Relaxed structures from a DFT study of these cases:
- (cyclopentadienyl)tris(dimethylamido)hafnium adsorbed on a full inhibitor layer of trimethylamine (bound by NMe3 → C3H8N* + ½ H2; 3.2 per nm²) on bare Ru(0001)
- the reaction HfCp(NMe2)3 → C11H22HfN3* + H* (by C-H scission; HfCp(NMe2)3 = (cyclopentadienyl)tris(dimethylamido)hafnium) at a full inhibitor layer of trimethylamine (bound by NMe3 → C3H8N* + ½ H2; 3.2 per nm²) on bare Ru(0001)
- the reaction [C3H8N]* + HfCp(NMe2)3 → NMe2* + [C3H8N]Hf(C5H5)(NMe2)2* (HfCp(NMe2)3 = (cyclopentadienyl)tris(dimethylamido)hafnium) at a full inhibitor layer of trimethylamine (bound by NMe3 → C3H8N* + ½ H2; 3.2 per nm²) on bare Ru(0001)
- the reaction HfCp(NMe2)3 → Hf(C5H5)(NMe2)2* + NMe2* (HfCp(NMe2)3 = (cyclopentadienyl)tris(dimethylamido)hafnium) at a full inhibitor layer of trimethylamine (bound by NMe3 → C3H8N* + ½ H2; 3.2 per nm²) on bare Ru(0001)
- (cyclopentadienyl)tris(dimethylamido)hafnium adsorbed on a full inhibitor layer of trimethylamine (bound by NMe3 → C3H8N* + ½ H2; 3.2 per nm²), less one molecule per cell, on bare Ru(0001)
- the reaction HfCp(NMe2)3 → C11H22HfN3* + H* (by C-H scission; HfCp(NMe2)3 = (cyclopentadienyl)tris(dimethylamido)hafnium) at a full inhibitor layer of trimethylamine (bound by NMe3 → C3H8N* + ½ H2; 3.2 per nm²), less one molecule per cell, on bare Ru(0001)
- the reaction HfCp(NMe2)3 → Hf(C5H5)(NMe2)2* + NMe2* (HfCp(NMe2)3 = (cyclopentadienyl)tris(dimethylamido)hafnium) at a full inhibitor layer of trimethylamine (bound by NMe3 → C3H8N* + ½ H2; 3.2 per nm²), less one molecule per cell, on bare Ru(0001)
- the reaction [C3H8N]* + HfCp(NMe2)3 → NMe2* + [C3H8N]Hf(C5H5)(NMe2)2* (HfCp(NMe2)3 = (cyclopentadienyl)tris(dimethylamido)hafnium) at a full inhibitor layer of trimethylamine (bound by NMe3 → C3H8N* + ½ H2; 3.2 per nm²), less one molecule per cell, on bare Ru(0001)

They can include metastable forms and reference structures, such as a clean host or a free molecule. Learned potentials proposed many of the starting structures, and made any amorphous part.

A slab (C26H63HfN8Ru100), relaxed in r2SCAN+rVV10 with the first 50 atoms held:
198
Lattice="13.485 0 0 -6.7425 11.6784 0 0 0 30" pbc="T T F"
Ru 0 1.557 6
Ru 2.697 1.557 6
Ru 5.394 1.557 6
Ru 8.091 1.557 6
Ru 10.788 1.557 6
Ru -1.349 3.893 6
Ru 1.348 3.893 6
Ru 4.045 3.893 6
Ru 6.742 3.893 6
Ru 9.439 3.893 6
Ru -2.697 6.229 6
Ru 0 6.229 6
Ru 2.697 6.229 6
Ru 5.394 6.229 6
Ru 8.091 6.229 6
Ru -4.046 8.564 6
Ru -1.349 8.564 6
Ru 1.348 8.564 6
Ru 4.045 8.564 6
Ru 6.742 8.564 6
Ru -5.394 10.9 6
Ru -2.697 10.9 6
Ru 0 10.9 6
Ru 2.697 10.9 6
Ru 5.394 10.9 6
Ru 1.348 0.779 8.126
Ru 4.045 0.779 8.126
Ru 6.742 0.779 8.126
Ru 9.439 0.779 8.126
Ru 12.136 0.779 8.126
Ru 0 3.114 8.126
Ru 2.697 3.114 8.126
Ru 5.394 3.114 8.126
Ru 8.091 3.114 8.126
Ru 10.788 3.114 8.126
Ru -1.349 5.45 8.126
Ru 1.348 5.45 8.126
Ru 4.045 5.45 8.126
Ru 6.742 5.45 8.126
Ru 9.439 5.45 8.126
Ru -2.697 7.786 8.126
Ru 0 7.786 8.126
Ru 2.697 7.786 8.126
Ru 5.394 7.786 8.126
Ru 8.091 7.786 8.126
Ru -4.046 10.121 8.126
Ru -1.349 10.121 8.126
Ru 1.348 10.121 8.126
Ru 4.045 10.121 8.126
Ru 6.742 10.121 8.126
Ru -0.013 1.553 10.239
Ru 5.388 1.561 10.242
Ru 10.784 1.557 10.239
Ru 6.739 3.912 10.232
Ru -2.694 6.23 10.243
Ru 5.394 6.223 10.249
Ru 8.095 6.22 10.232
Ru -4.035 8.563 10.24
Ru -1.343 8.562 10.226
Ru 1.345 8.579 10.242
Ru -5.394 10.884 10.229
Ru -2.705 10.897 10.25
Ru 0.003 10.907 10.248
Ru 5.39 10.905 10.247
Ru 2.706 1.559 10.257
Ru 8.089 1.552 10.251
Ru -1.354 3.887 10.251
Ru 1.35 3.889 10.251
Ru 4.041 3.908 10.257
Ru 9.43 3.885 10.252
Ru -0.008 6.232 10.261
Ru 2.716 6.222 10.266
Ru 4.056 8.554 10.258
Ru 6.729 8.555 10.261
Ru 2.695 10.906 10.265
Ru 1.326 0.785 12.283
Ru 6.723 0.753 12.293
Ru 2.656 3.113 12.275
Ru 8.141 3.078 12.331
Ru 10.834 3.124 12.271
Ru -0.007 3.157 12.292
Ru -1.326 5.415 12.286
Ru 1.334 5.41 12.284
Ru 9.442 5.433 12.334
Ru 6.75 5.457 12.296
Ru -2.761 7.786 12.341
Ru -0.032 7.78 12.329
Ru 2.696 7.809 12.312
Ru 5.378 7.758 12.304
Ru 8.106 7.799 12.289
Ru -4.016 10.138 12.27
Ru -1.377 10.114 12.269
Ru 4.06 10.126 12.278
Ru 6.714 10.09 12.328
Ru 4.038 0.747 12.366
Ru 9.465 0.788 12.383
Ru 12.217 0.78 12.356
Ru 5.4 3.047 12.351
Ru 1.361 10.06 12.355
Ru 3.972 5.469 12.513
H 5.454 4.655 13.272
C -0.109 0.388 14.134
C -3.889 7.468 14.112
H 8.498 7.819 14.145
C 1.642 8.886 14.129
H 1.003 0.669 14.152
C 5.444 2.095 14.248
H 2.49 8.109 14.209
H 6.328 1.429 14.328
C 8.598 2.692 14.36
H 2.744 2.678 14.485
N 9.532 6.046 14.536
N 0.401 8.135 14.453
H -0.827 9.811 14.472
N 6.623 10.62 14.485
N 4.29 1.218 14.554
N 9.322 1.411 14.606
H -1.877 5.879 14.638
H 4.524 10.583 14.58
H 9.256 3.492 14.687
C 3.509 5.173 14.713
H 7.717 0.068 14.844
H 11.186 2.386 14.776
H 4.177 4.318 14.838
H 2.481 4.808 14.803
H 7.471 6.036 14.779
H 1.417 6.357 14.85
H 5.33 7.137 14.787
H -4.8 10.416 14.791
H -3.491 8.097 14.93
H -0.46 1.006 14.976
H 7.694 2.728 14.975
H 5.592 2.842 15.049
H 1.922 9.539 14.967
C -0.56 8.986 15.139
C 3.189 1.95 15.173
C 5.388 10.236 15.167
H -1.135 11.415 15.192
C -2.747 5.687 15.276
C 0.683 6.997 15.328
H 5.345 9.155 15.257
C -5.732 10.241 15.339
C 8.549 0.469 15.423
C 10.541 1.724 15.365
C 8.356 5.838 15.387
H -1.457 8.416 15.374
C 4.677 0.179 15.518
H 2.409 1.249 15.469
H 10.725 4.632 15.546
H -0.223 6.431 15.517
H 11.086 0.813 15.58
H 7.683 9.181 15.588
H -2.834 11.084 15.57
C 5.122 6.606 15.741
H 2.451 11.313 15.7
H 8.314 4.816 15.76
H 5.841 5.776 15.791
N 3.765 6.127 15.767
H 3.555 2.482 16.061
H -0.12 9.393 16.064
H -2.669 6.295 16.192
H 8.381 6.533 16.242
H 5.345 10.692 16.17
H 8.183 0.96 16.337
H 10.269 2.215 16.312
H -0.01 3.926 16.288
H 1.081 7.369 16.28
H -5.738 10.835 16.267
H 4.825 0.627 16.512
H 1.642 3.37 16.516
H 5.328 7.293 16.572
H 3.366 8.716 16.633
C 0.798 3.825 17.034
H 5.367 3.685 17.091
N 1.161 5.108 17.592
H -0.849 5.754 17.641
H 2.234 9.635 17.637
Hf 3.07 5.847 17.686
C 3.097 8.95 17.665
H 0.447 3.116 17.804
C 4.924 4.107 17.983
H 3.931 9.504 18.127
C 0.038 5.692 18.292
H 3.204 2.749 18.399
H 6.227 5.866 18.386
N 2.78 7.74 18.394
H 0.27 6.704 18.627
C 3.788 3.617 18.667
C 5.378 5.26 18.664
H -0.258 5.096 19.171
C 3.541 4.469 19.772
C 4.523 5.484 19.767
C 2.391 8.046 19.754
H 1.504 8.698 19.777
H 2.14 7.137 20.306
H 3.19 8.567 20.306
H 2.733 4.362 20.482
H 4.604 6.295 20.475

A slab (C15H40N5Ru100), relaxed in r2SCAN+rVV10 with the first 50 atoms held:
160
Lattice="13.485 0 0 -6.7425 11.6784 0 0 0 25" pbc="T T F"
Ru 0 1.557 6
Ru 2.697 1.557 6
Ru 5.394 1.557 6
Ru 8.091 1.557 6
Ru 10.788 1.557 6
Ru -1.349 3.893 6
Ru 1.348 3.893 6
Ru 4.045 3.893 6
Ru 6.742 3.893 6
Ru 9.439 3.893 6
Ru -2.697 6.229 6
Ru 0 6.229 6
Ru 2.697 6.229 6
Ru 5.394 6.229 6
Ru 8.091 6.229 6
Ru -4.046 8.564 6
Ru -1.349 8.564 6
Ru 1.348 8.564 6
Ru 4.045 8.564 6
Ru 6.742 8.564 6
Ru -5.394 10.9 6
Ru -2.697 10.9 6
Ru 0 10.9 6
Ru 2.697 10.9 6
Ru 5.394 10.9 6
Ru 1.348 0.779 8.126
Ru 4.045 0.779 8.126
Ru 6.742 0.779 8.126
Ru 9.439 0.779 8.126
Ru 12.136 0.779 8.126
Ru 0 3.114 8.126
Ru 2.697 3.114 8.126
Ru 5.394 3.114 8.126
Ru 8.091 3.114 8.126
Ru 10.788 3.114 8.126
Ru -1.349 5.45 8.126
Ru 1.348 5.45 8.126
Ru 4.045 5.45 8.126
Ru 6.742 5.45 8.126
Ru 9.439 5.45 8.126
Ru -2.697 7.786 8.126
Ru 0 7.786 8.126
Ru 2.697 7.786 8.126
Ru 5.394 7.786 8.126
Ru 8.091 7.786 8.126
Ru -4.046 10.121 8.126
Ru -1.349 10.121 8.126
Ru 1.348 10.121 8.126
Ru 4.045 10.121 8.126
Ru 6.742 10.121 8.126
Ru -0.01 1.555 10.242
Ru 10.784 1.557 10.24
Ru 4.04 3.896 10.239
Ru 6.742 3.904 10.23
Ru -2.694 6.232 10.247
Ru 2.702 6.226 10.246
Ru 5.395 6.231 10.249
Ru 8.093 6.216 10.246
Ru -4.031 8.565 10.243
Ru -1.338 8.566 10.237
Ru 1.344 8.578 10.242
Ru -5.39 10.888 10.231
Ru 5.393 10.906 10.245
Ru 2.707 1.561 10.252
Ru 5.388 1.567 10.25
Ru 8.089 1.554 10.259
Ru -1.351 3.888 10.254
Ru 1.348 3.893 10.255
Ru 9.433 3.888 10.257
Ru -0.004 6.238 10.251
Ru 4.058 8.561 10.25
Ru 6.735 8.555 10.256
Ru -2.698 10.902 10.256
Ru 0.005 10.905 10.257
Ru 2.694 10.904 10.271
Ru 1.327 0.787 12.291
Ru 6.709 0.76 12.304
Ru 2.677 3.15 12.282
Ru 5.406 3.102 12.34
Ru 8.14 3.083 12.337
Ru 10.84 3.124 12.274
Ru -0.004 3.16 12.294
Ru -1.322 5.419 12.282
Ru 1.355 5.411 12.284
Ru 4.069 5.443 12.301
Ru 6.703 5.446 12.288
Ru 9.454 5.435 12.347
Ru 5.394 7.74 12.294
Ru 2.717 7.784 12.305
Ru 8.115 7.794 12.295
Ru -4.005 10.145 12.274
Ru -1.372 10.118 12.285
Ru 4.066 10.127 12.276
Ru 6.727 10.092 12.318
Ru 4.024 0.779 12.378
Ru 9.462 0.784 12.388
Ru 12.218 0.774 12.358
Ru -2.759 7.789 12.353
Ru -0.01 7.766 12.354
Ru 1.369 10.042 12.375
C -0.115 0.344 14.14
C -3.911 7.463 14.124
C 1.725 8.83 14.137
H 0.997 0.632 14.174
C 5.499 2.121 14.213
H 8.477 7.815 14.158
H 2.616 8.092 14.176
H 6.317 1.37 14.309
C 8.612 2.68 14.361
N 4.259 1.385 14.542
H 3.122 3.175 14.476
N 0.534 8.016 14.505
N 6.629 10.569 14.473
N 9.308 1.38 14.601
N 9.51 6.041 14.551
H 4.527 10.499 14.556
H 9.291 3.463 14.688
H -1.892 5.93 14.661
H 1.611 6.218 14.732
H -0.673 9.695 14.685
H 7.674 0.059 14.841
H 11.189 2.315 14.789
H -4.794 10.377 14.796
H 7.428 6.024 14.861
H -3.505 8.095 14.935
H -0.481 0.946 14.985
H 7.716 2.733 14.986
H 5.728 2.876 14.986
H 2.016 9.48 14.976
C 3.277 2.3 15.129
C 5.394 10.139 15.132
H -1.49 11.317 15.099
H 5.365 9.049 15.171
H 2.328 1.791 15.289
C -2.76 5.691 15.286
C 0.906 6.834 15.3
C -0.411 8.818 15.28
C -5.729 10.199 15.336
C 8.512 0.453 15.416
C 10.531 1.659 15.367
C 8.344 5.823 15.425
C 4.511 0.314 15.513
H 10.74 4.627 15.519
H 0.021 6.24 15.52
H -1.312 8.24 15.478
H 11.056 0.733 15.573
H 7.688 9.142 15.59
H 2.4 11.29 15.704
H -3.15 11.437 15.699
H 8.323 4.797 15.785
H 3.659 2.685 16.088
H -2.704 6.268 16.222
H 1.381 7.153 16.24
H 0.047 9.138 16.229
H 5.337 10.551 16.152
H 8.152 0.957 16.325
H 10.263 2.144 16.318
H 8.399 6.504 16.288
H -5.747 10.797 16.259
H 4.881 0.741 16.458

A slab (C26H63HfN8Ru100), relaxed in r2SCAN+rVV10 with the first 50 atoms held:
198
Lattice="13.485 0 0 -6.7425 11.6784 0 0 0 30" pbc="T T F"
Ru 0 1.557 6
Ru 2.697 1.557 6
Ru 5.394 1.557 6
Ru 8.091 1.557 6
Ru 10.788 1.557 6
Ru -1.349 3.893 6
Ru 1.348 3.893 6
Ru 4.045 3.893 6
Ru 6.742 3.893 6
Ru 9.439 3.893 6
Ru -2.697 6.229 6
Ru 0 6.229 6
Ru 2.697 6.229 6
Ru 5.394 6.229 6
Ru 8.091 6.229 6
Ru -4.046 8.564 6
Ru -1.349 8.564 6
Ru 1.348 8.564 6
Ru 4.045 8.564 6
Ru 6.742 8.564 6
Ru -5.394 10.9 6
Ru -2.697 10.9 6
Ru 0 10.9 6
Ru 2.697 10.9 6
Ru 5.394 10.9 6
Ru 1.348 0.779 8.126
Ru 4.045 0.779 8.126
Ru 6.742 0.779 8.126
Ru 9.439 0.779 8.126
Ru 12.136 0.779 8.126
Ru 0 3.114 8.126
Ru 2.697 3.114 8.126
Ru 5.394 3.114 8.126
Ru 8.091 3.114 8.126
Ru 10.788 3.114 8.126
Ru -1.349 5.45 8.126
Ru 1.348 5.45 8.126
Ru 4.045 5.45 8.126
Ru 6.742 5.45 8.126
Ru 9.439 5.45 8.126
Ru -2.697 7.786 8.126
Ru 0 7.786 8.126
Ru 2.697 7.786 8.126
Ru 5.394 7.786 8.126
Ru 8.091 7.786 8.126
Ru -4.046 10.121 8.126
Ru -1.349 10.121 8.126
Ru 1.348 10.121 8.126
Ru 4.045 10.121 8.126
Ru 6.742 10.121 8.126
Ru 5.388 1.545 10.248
Ru -0.011 1.554 10.245
Ru 2.703 1.567 10.241
Ru 10.791 1.558 10.236
Ru 1.351 3.884 10.25
Ru 4.027 3.884 10.239
Ru 6.758 3.91 10.241
Ru 9.436 3.899 10.243
Ru -2.698 6.237 10.248
Ru 2.68 6.228 10.217
Ru 5.399 6.227 10.234
Ru 1.35 8.552 10.24
Ru 4.051 8.552 10.236
Ru -5.392 10.89 10.239
Ru 5.398 10.912 10.239
Ru 8.103 1.573 10.251
Ru -1.352 3.887 10.251
Ru -0.009 6.234 10.259
Ru 8.084 6.209 10.272
Ru 6.742 8.548 10.259
Ru -4.039 8.564 10.26
Ru -1.333 8.56 10.267
Ru -2.704 10.912 10.26
Ru 0.007 10.899 10.269
Ru 2.7 10.905 10.261
Ru 1.341 0.803 12.291
Ru 6.795 0.794 12.281
Ru 2.679 3.11 12.294
Ru 5.353 3.108 12.301
Ru 8.122 3.058 12.348
Ru 10.834 3.103 12.275
Ru 0.001 3.154 12.297
Ru -1.336 5.415 12.281
Ru 1.352 5.401 12.275
Ru 4.009 5.456 12.303
Ru -2.761 7.784 12.335
Ru 2.687 7.814 12.314
Ru 5.38 7.801 12.273
Ru 8.113 7.788 12.322
Ru -4.059 10.139 12.288
Ru -1.399 10.136 12.312
Ru 1.36 10.077 12.304
Ru 4.066 10.116 12.254
Ru 6.707 10.087 12.328
Ru 4.092 0.742 12.362
Ru 9.469 0.775 12.354
Ru 12.226 0.79 12.352
Ru 9.463 5.417 12.357
Ru 0.01 7.744 12.37
Ru 6.662 5.456 12.478
N 5.14 5.522 14.028
H 5.169 3.37 14.128
C 5.848 4.336 14.128
C 1.948 8.564 14.144
C -0.181 0.345 14.166
H 0.924 0.574 14.247
H 7.022 1.311 14.22
C 7.892 2.031 14.187
C -3.83 7.443 14.154
H 8.542 7.707 14.216
H 1.639 9.663 14.175
H -1.631 10.543 14.208
C -2.113 11.578 14.261
H 4.331 10.722 14.382
H 10.342 2.881 14.542
H 1.775 5.978 14.471
N 9.722 6.01 14.534
H -1.672 6.077 14.474
N 0.729 7.816 14.531
N 6.431 10.577 14.479
N 9.065 1.215 14.576
H 5.422 0.5 14.752
H 2.771 1.636 14.842
H 4.635 7.36 14.847
H 12.88 0.961 14.976
H 7.632 2.72 15.01
H 6.493 4.226 15
H 7.718 5.913 15.046
H -3.431 8.081 14.962
H 2.689 8.542 14.965
H -5.053 10.271 15.034
C 5.114 10.314 15.048
C -2.468 5.712 15.14
C 1.109 6.54 15.144
H -0.328 9.528 15.091
H 1.102 11.284 15.125
C 10.076 2.055 15.215
C 4.989 6.386 15.186
H 4.974 9.245 15.188
N -3.206 11.401 15.215
H -2.352 4.641 15.292
H 10.969 1.471 15.429
H 0.221 5.95 15.358
C 7.433 10.063 15.418
C 8.659 0.191 15.548
C 8.674 5.658 15.493
C -0.067 8.561 15.51
H 7.29 8.987 15.532
C 3.081 1.016 15.689
H 0.567 2.616 15.718
H 8.702 4.587 15.698
H 5.928 6.504 15.741
H -0.981 8.012 15.736
H 2.749 11.212 15.79
H 4.241 5.942 15.855
H -2.508 9.602 16.026
H 5.02 10.825 16.021
H -2.374 6.234 16.108
H 1.663 6.716 16.078
H 3.888 1.559 16.213
H 9.679 2.478 16.153
H 1.275 4.137 16.185
H 2.247 0.889 16.383
H 8.814 6.217 16.432
H 0.51 8.707 16.437
H 7.312 10.548 16.4
C -2.802 10.598 16.357
H 8.304 0.677 16.469
C 0.58 3.352 16.531
H -0.418 3.81 16.606
H 3.66 4.071 16.656
H -1.948 11.05 16.9
H -3.638 10.497 17.055
H 0.158 0.894 17.505
N 1.026 2.789 17.798
H 5.422 2.243 18.031
H 0.306 6.979 18.052
H 2.702 7.671 18.069
Hf 2.666 3.866 18.205
C 0.203 1.702 18.25
H -0.834 2.027 18.429
H -0.095 5.314 18.514
N 1.957 5.746 18.528
C 0.58 6.148 18.718
H 3.908 6.525 18.654
C 4.753 2.553 18.819
C 2.868 6.844 18.777
H 3.339 0.846 18.979
H 0.592 1.287 19.181
C 3.662 1.816 19.325
H 5.526 4.575 19.343
C 4.806 3.787 19.514
H 0.398 6.488 19.749
H 2.754 7.254 19.793
C 3.023 2.603 20.315
C 3.743 3.819 20.442
H 2.151 2.324 20.888
H 3.507 4.629 21.115

A slab (C15H40N5Ru100), relaxed in r2SCAN+rVV10 with the first 50 atoms held:
160
Lattice="13.485 0 0 -6.7425 11.6784 0 0 0 25" pbc="T T F"
Ru 0 1.557 6
Ru 2.697 1.557 6
Ru 5.394 1.557 6
Ru 8.091 1.557 6
Ru 10.788 1.557 6
Ru -1.349 3.893 6
Ru 1.348 3.893 6
Ru 4.045 3.893 6
Ru 6.742 3.893 6
Ru 9.439 3.893 6
Ru -2.697 6.229 6
Ru 0 6.229 6
Ru 2.697 6.229 6
Ru 5.394 6.229 6
Ru 8.091 6.229 6
Ru -4.046 8.564 6
Ru -1.349 8.564 6
Ru 1.348 8.564 6
Ru 4.045 8.564 6
Ru 6.742 8.564 6
Ru -5.394 10.9 6
Ru -2.697 10.9 6
Ru 0 10.9 6
Ru 2.697 10.9 6
Ru 5.394 10.9 6
Ru 1.348 0.779 8.126
Ru 4.045 0.779 8.126
Ru 6.742 0.779 8.126
Ru 9.439 0.779 8.126
Ru 12.136 0.779 8.126
Ru 0 3.114 8.126
Ru 2.697 3.114 8.126
Ru 5.394 3.114 8.126
Ru 8.091 3.114 8.126
Ru 10.788 3.114 8.126
Ru -1.349 5.45 8.126
Ru 1.348 5.45 8.126
Ru 4.045 5.45 8.126
Ru 6.742 5.45 8.126
Ru 9.439 5.45 8.126
Ru -2.697 7.786 8.126
Ru 0 7.786 8.126
Ru 2.697 7.786 8.126
Ru 5.394 7.786 8.126
Ru 8.091 7.786 8.126
Ru -4.046 10.121 8.126
Ru -1.349 10.121 8.126
Ru 1.348 10.121 8.126
Ru 4.045 10.121 8.126
Ru 6.742 10.121 8.126
Ru -0.015 1.563 10.238
Ru 8.101 1.567 10.242
Ru 10.783 1.562 10.228
Ru -1.35 3.884 10.246
Ru 4.048 3.891 10.249
Ru 9.439 3.898 10.231
Ru 0 6.247 10.25
Ru 2.694 6.231 10.245
Ru 5.393 6.22 10.245
Ru 8.099 6.234 10.249
Ru -4.049 8.577 10.229
Ru 1.344 8.559 10.246
Ru -5.384 10.884 10.241
Ru 5.391 10.9 10.239
Ru 2.709 1.556 10.252
Ru 5.389 1.554 10.264
Ru 1.339 3.896 10.251
Ru 6.744 3.889 10.251
Ru -2.702 6.232 10.258
Ru -1.337 8.562 10.27
Ru 4.044 8.561 10.264
Ru 6.757 8.555 10.255
Ru -2.702 10.909 10.272
Ru -0.008 10.895 10.252
Ru 2.707 10.9 10.259
Ru 1.32 0.801 12.278
Ru 6.784 0.767 12.299
Ru 9.483 0.759 12.347
Ru 12.202 0.778 12.341
Ru 5.329 3.087 12.34
Ru 8.106 3.059 12.341
Ru 10.813 3.129 12.28
Ru -0.014 3.156 12.285
Ru 2.656 3.167 12.273
Ru -1.347 5.429 12.298
Ru 1.366 5.444 12.289
Ru 6.764 5.414 12.332
Ru 9.464 5.417 12.285
Ru 3.997 5.463 12.289
Ru -2.73 7.8 12.302
Ru 2.707 7.786 12.301
Ru 5.401 7.78 12.312
Ru 8.044 7.77 12.349
Ru -4.033 10.102 12.294
Ru -1.368 10.125 12.3
Ru 1.369 10.101 12.283
Ru 4.017 10.098 12.285
Ru 6.743 10.12 12.341
Ru 4.021 0.788 12.404
Ru -0.003 7.802 12.379
C -0.152 0.442 14.117
H 0.947 0.764 14.134
C 7.916 1.942 14.138
C 6.936 7.357 14.125
H 7.066 1.188 14.179
H 5.839 7.676 14.205
C 4.875 2.691 14.382
H -1.327 5.515 14.445
H -2.69 7.65 14.397
N 9.113 1.16 14.516
N 6.944 5.924 14.501
H 9.053 5.905 14.518
N 6.626 10.692 14.539
N 4.092 1.437 14.609
H 10.299 2.9 14.622
C 0.098 7.964 14.597
H 4.539 10.588 14.594
H 2.286 2.527 14.774
H 4.283 3.519 14.771
H 1.087 7.559 14.829
H 0.089 9.036 14.812
H 5.677 0.071 14.909
H -0.525 1.08 14.939
H 4.893 5.801 14.944
H 7.388 7.95 14.93
H -4.792 10.577 14.89
H 1.334 11.043 14.852
H 5.793 2.635 14.969
H 7.627 2.611 14.969
C 10.069 2.012 15.227
C 8.212 5.588 15.153
C 5.39 10.354 15.244
H 8.272 4.516 15.325
C 8.749 0.035 15.393
C 4.8 0.446 15.434
H 10.987 1.461 15.415
C 2.882 1.815 15.355
C 5.852 5.624 15.437
C -0.877 5.904 15.408
N -0.874 7.329 15.436
C -2.178 7.892 15.385
C -5.727 10.442 15.442
H 0.136 5.507 15.461
H -2.142 8.978 15.457
H 5.367 9.295 15.494
H 2.282 0.937 15.57
H -2.608 11.279 15.61
H 2.895 11.156 15.68
H 5.911 4.585 15.753
H 7.722 9.427 15.831
H 8.294 6.125 16.111
H 9.633 2.343 16.183
H -1.493 5.499 16.216
H -2.819 7.474 16.165
H 5.308 10.949 16.168
H 8.249 0.414 16.296
H 3.176 2.287 16.303
H 5.935 6.275 16.32
H -5.772 11.135 16.295
H 5.094 0.889 16.398
